Relaxed crystal structures

CdSbAs (R3m), relaxed in r2SCAN+rVV10:
{"group": "R3m", "cell": {"a": 3.871, "c": 17.074}, "sites": [["Cd", "3a", 0, 0, 0], ["Sb", "3a", 0, 0, 0.4631], ["As", "3a", 0, 0, 0.2273]]}

CdBiAs (R3m), relaxed in r2SCAN+rVV10:
{"group": "R3m", "cell": {"a": 3.981, "c": 17.079}, "sites": [["Cd", "3a", 0, 0, 0], ["Bi", "3a", 0, 0, 0.4672], ["As", "3a", 0, 0, 0.2376]]}

HgBiSb (R3m), relaxed in r2SCAN+rVV10:
{"group": "R3m", "cell": {"a": 4.267, "c": 18.497}, "sites": [["Hg", "3a", 0, 0, 0], ["Sb", "3a", 0, 0, 0.4523], ["Bi", "3a", 0, 0, 0.2106]]}

HgBiAs (R3m), relaxed in r2SCAN+rVV10:
{"group": "R3m", "cell": {"a": 4.018, "c": 18.949}, "sites": [["Hg", "3a", 0, 0, 0], ["Bi", "3a", 0, 0, 0.4704], ["As", "3a", 0, 0, 0.2185]]}

ZnSbAs (R3m), relaxed in r2SCAN+rVV10:
{"group": "R3m", "cell": {"a": 3.774, "c": 15.753}, "sites": [["Zn", "3a", 0, 0, 0], ["Sb", "3a", 0, 0, 0.4597], ["As", "3a", 0, 0, 0.2421]]}
